Relaxed structures from a DFT study of the reaction SiH2* → Si* + H2(g) (elimination from an adsorbed fragment; the group's H leaves with one of its own H atoms) bridging the two atoms of one dimer (Ge and Ge) on otherwise H-covered Ge(001)-2×1

They can include metastable forms and reference structures, such as a clean host or a free molecule. Learned potentials proposed many of the starting structures, and made any amorphous part.

A slab (Ge112H48Si), relaxed in r2SCAN+rVV10 with the first 64 atoms held:
161
Lattice="16.001 0 0 0 16.001 0 0 0 25" pbc="T T F"
H 2 0.829 6
H 6 0.829 6
H 10.001 0.829 6
H 14.001 0.829 6
H 2 3.171 6
H 6 3.171 6
H 10.001 3.171 6
H 14.001 3.171 6
H 2 4.829 6
H 6 4.829 6
H 10.001 4.829 6
H 14.001 4.829 6
H 2 7.171 6
H 6 7.171 6
H 10.001 7.171 6
H 14.001 7.171 6
H 2 8.83 6
H 6 8.83 6
H 10.001 8.83 6
H 14.001 8.83 6
H 2 11.172 6
H 6 11.172 6
H 10.001 11.172 6
H 14.001 11.172 6
H 2 12.83 6
H 6 12.83 6
H 10.001 12.83 6
H 14.001 12.83 6
H 2 15.172 6
H 6 15.172 6
H 10.001 15.172 6
H 14.001 15.172 6
Ge 2 2 7
Ge 6 2 7
Ge 10.001 2 7
Ge 14.001 2 7
Ge 2 6 7
Ge 6 6 7
Ge 10.001 6 7
Ge 14.001 6 7
Ge 2 10.001 7
Ge 6 10.001 7
Ge 10.001 10.001 7
Ge 14.001 10.001 7
Ge 2 14.001 7
Ge 6 14.001 7
Ge 10.001 14.001 7
Ge 14.001 14.001 7
Ge 0 2 8.414
Ge 4 2 8.414
Ge 8.001 2 8.414
Ge 12.001 2 8.414
Ge 0 6 8.414
Ge 4 6 8.414
Ge 8.001 6 8.414
Ge 12.001 6 8.414
Ge 0 10.001 8.414
Ge 4 10.001 8.414
Ge 8.001 10.001 8.414
Ge 12.001 10.001 8.414
Ge 0 14.001 8.414
Ge 4 14.001 8.414
Ge 8.001 14.001 8.414
Ge 12.001 14.001 8.414
Ge 4.031 0 9.823
Ge 7.969 0 9.823
Ge 12.031 -0.001 9.823
Ge 15.97 0 9.823
Ge 4.029 4 9.822
Ge 7.966 3.998 9.818
Ge 12.034 3.998 9.818
Ge 15.971 4 9.822
Ge 4.034 8 9.825
Ge 7.975 8.001 9.829
Ge 12.026 8 9.829
Ge 15.968 8 9.826
Ge 4.029 12.001 9.822
Ge 7.966 12.003 9.818
Ge 12.034 12.002 9.818
Ge 15.971 12.001 9.822
Ge 10 3.993 11.137
Ge 10 12.008 11.136
Ge 2 0 11.151
Ge 10 0 11.151
Ge 1.999 4 11.152
Ge 2 8 11.152
Ge 10 8 11.174
Ge 2 12 11.152
Ge 6 0 11.321
Ge 14 -0.001 11.321
Ge 5.999 3.998 11.318
Ge 14.001 3.998 11.318
Ge 6.004 8.001 11.326
Ge 13.996 8 11.326
Ge 5.999 12.002 11.318
Ge 14.001 12.001 11.318
Ge 2 1.999 12.515
Ge 10 2.001 12.508
Ge 1.998 6 12.516
Ge 10 5.982 12.517
Ge 2 10 12.517
Ge 10 10.019 12.517
Ge 1.999 14.001 12.515
Ge 9.999 13.999 12.509
Ge 5.998 2 12.783
Ge 14.001 1.999 12.783
Ge 5.997 5.995 12.785
Ge 14.002 5.995 12.786
Ge 5.997 10.006 12.786
Ge 14.003 10.005 12.786
Ge 5.999 14.001 12.783
Ge 14.001 14 12.783
Ge 0.118 1.999 14.075
Ge 3.881 1.999 14.075
Ge 8.119 1.997 14.069
Ge 11.881 1.995 14.07
Ge 0.117 5.999 14.077
Ge 3.881 5.998 14.077
Ge 8.119 5.968 14.076
Ge 11.881 5.968 14.077
Ge 0.118 10.001 14.078
Ge 3.881 10 14.078
Ge 8.119 10.033 14.076
Ge 11.881 10.033 14.076
Ge 0.117 14 14.075
Ge 3.882 14 14.076
Ge 8.119 14.005 14.07
Ge 11.881 14.004 14.07
Ge 0.752 -0.001 15.336
Ge 3.247 -0.001 15.336
Ge 8.753 0.001 15.332
Ge 11.247 -0.001 15.333
Ge 0.752 3.998 15.337
Ge 3.247 3.998 15.337
Ge 0.751 8 15.337
Ge 3.248 7.999 15.337
Ge 8.691 8 15.281
Ge 11.31 8.001 15.282
Ge 0.751 12.001 15.338
Ge 3.247 12.001 15.339
Ge 8.753 3.981 15.353
Ge 11.247 3.98 15.353
Ge 8.754 12.02 15.353
Ge 11.247 12.02 15.354
H 0.215 -0.001 16.778
H 3.783 -0.001 16.778
H 8.214 0 16.773
H 11.785 -0.001 16.774
H 0.215 3.996 16.779
H 3.783 3.998 16.779
H 8.21 3.979 16.792
H 11.788 3.979 16.793
H 0.214 7.999 16.779
H 3.784 7.999 16.779
H 0.214 12.002 16.78
H 3.783 12.002 16.781
H 8.212 12.019 16.792
H 11.787 12.021 16.794
Si 10 8.001 17.241
H 9.999 6.769 18.069
H 9.998 9.229 18.076

A slab (Ge112H46Si), relaxed in r2SCAN+rVV10 with the first 64 atoms held:
159
Lattice="16.001 0 0 0 16.001 0 0 0 25" pbc="T T F"
H 2 0.829 6
H 6 0.829 6
H 10.001 0.829 6
H 14.001 0.829 6
H 2 3.171 6
H 6 3.171 6
H 10.001 3.171 6
H 14.001 3.171 6
H 2 4.829 6
H 6 4.829 6
H 10.001 4.829 6
H 14.001 4.829 6
H 2 7.171 6
H 6 7.171 6
H 10.001 7.171 6
H 14.001 7.171 6
H 2 8.83 6
H 6 8.83 6
H 10.001 8.83 6
H 14.001 8.83 6
H 2 11.172 6
H 6 11.172 6
H 10.001 11.172 6
H 14.001 11.172 6
H 2 12.83 6
H 6 12.83 6
H 10.001 12.83 6
H 14.001 12.83 6
H 2 15.172 6
H 6 15.172 6
H 10.001 15.172 6
H 14.001 15.172 6
Ge 2 2 7
Ge 6 2 7
Ge 10.001 2 7
Ge 14.001 2 7
Ge 2 6 7
Ge 6 6 7
Ge 10.001 6 7
Ge 14.001 6 7
Ge 2 10.001 7
Ge 6 10.001 7
Ge 10.001 10.001 7
Ge 14.001 10.001 7
Ge 2 14.001 7
Ge 6 14.001 7
Ge 10.001 14.001 7
Ge 14.001 14.001 7
Ge 0 2 8.414
Ge 4 2 8.414
Ge 8.001 2 8.414
Ge 12.001 2 8.414
Ge 0 6 8.414
Ge 4 6 8.414
Ge 8.001 6 8.414
Ge 12.001 6 8.414
Ge 0 10.001 8.414
Ge 4 10.001 8.414
Ge 8.001 10.001 8.414
Ge 12.001 10.001 8.414
Ge 0 14.001 8.414
Ge 4 14.001 8.414
Ge 8.001 14.001 8.414
Ge 12.001 14.001 8.414
Ge 4.032 0.001 9.822
Ge 7.97 0.001 9.822
Ge 12.032 0.001 9.822
Ge 15.97 0.001 9.822
Ge 4.031 4.001 9.823
Ge 7.965 3.999 9.818
Ge 12.035 3.999 9.817
Ge 15.97 4.001 9.823
Ge 4.031 8 9.823
Ge 7.968 8.001 9.825
Ge 12.033 8.001 9.825
Ge 15.97 8 9.823
Ge 4.028 12.003 9.817
Ge 7.974 11.997 9.83
Ge 12.026 11.997 9.83
Ge 15.973 12.003 9.817
Ge 2 0.002 11.148
Ge 2 4.002 11.149
Ge 10.001 3.999 11.133
Ge 2 8.002 11.149
Ge 2 12.004 11.148
Ge 10.001 15.997 11.148
Ge 10.001 8.009 11.156
Ge 10 11.982 11.179
Ge 6 0.004 11.319
Ge 14.002 0.004 11.318
Ge 6.001 4.003 11.321
Ge 13.999 4.003 11.321
Ge 5.999 8.006 11.323
Ge 14.002 8.006 11.323
Ge 5.995 12.013 11.309
Ge 14.006 12.013 11.309
Ge 2 2.002 12.511
Ge 10 2.002 12.503
Ge 2 6.002 12.512
Ge 10 6.003 12.499
Ge 2 10.004 12.509
Ge 2 14.004 12.512
Ge 10 14 12.515
Ge 10 9.97 12.573
Ge 6 2.003 12.782
Ge 14.001 2.003 12.781
Ge 6 6.004 12.786
Ge 14 6.004 12.786
Ge 5.985 10.019 12.766
Ge 14.016 10.019 12.767
Ge 6.002 14.006 12.779
Ge 13.999 14.006 12.779
Ge 0.117 2.002 14.071
Ge 3.882 2.002 14.071
Ge 8.12 1.996 14.066
Ge 11.88 1.996 14.065
Ge 0.118 6.002 14.073
Ge 3.881 6.002 14.073
Ge 8.135 5.984 14.072
Ge 11.866 5.984 14.072
Ge 0.12 10.007 14.067
Ge 3.88 10.007 14.066
Ge 8.074 9.988 14.098
Ge 11.926 9.988 14.099
Ge 0.116 14.004 14.069
Ge 3.884 14.003 14.068
Ge 8.117 13.993 14.072
Ge 11.883 13.993 14.071
Ge 0.752 0.002 15.331
Ge 3.248 0.001 15.331
Ge 0.751 4.002 15.333
Ge 3.246 4.001 15.333
Ge 8.755 3.987 15.343
Ge 11.246 3.987 15.341
Ge 0.752 8.006 15.329
Ge 3.248 8.007 15.328
Ge 0.753 12.005 15.331
Ge 3.247 12.005 15.33
Ge 8.752 11.996 15.346
Ge 11.246 11.996 15.345
Ge 8.753 15.995 15.328
Ge 11.247 15.996 15.327
Ge 8.524 7.977 15.452
Ge 11.475 7.977 15.453
H 0.216 0.001 16.773
H 3.784 0.002 16.773
H 8.217 0.005 16.77
H 11.782 0.007 16.77
H 0.215 4.001 16.775
H 3.782 4.002 16.775
H 8.208 4 16.78
H 11.793 4 16.778
H 0.217 8.009 16.771
H 3.783 8.01 16.771
H 0.215 12.002 16.772
H 3.785 12.002 16.771
H 8.217 12.046 16.786
H 11.781 12.047 16.786
Si 10 9.054 16.898
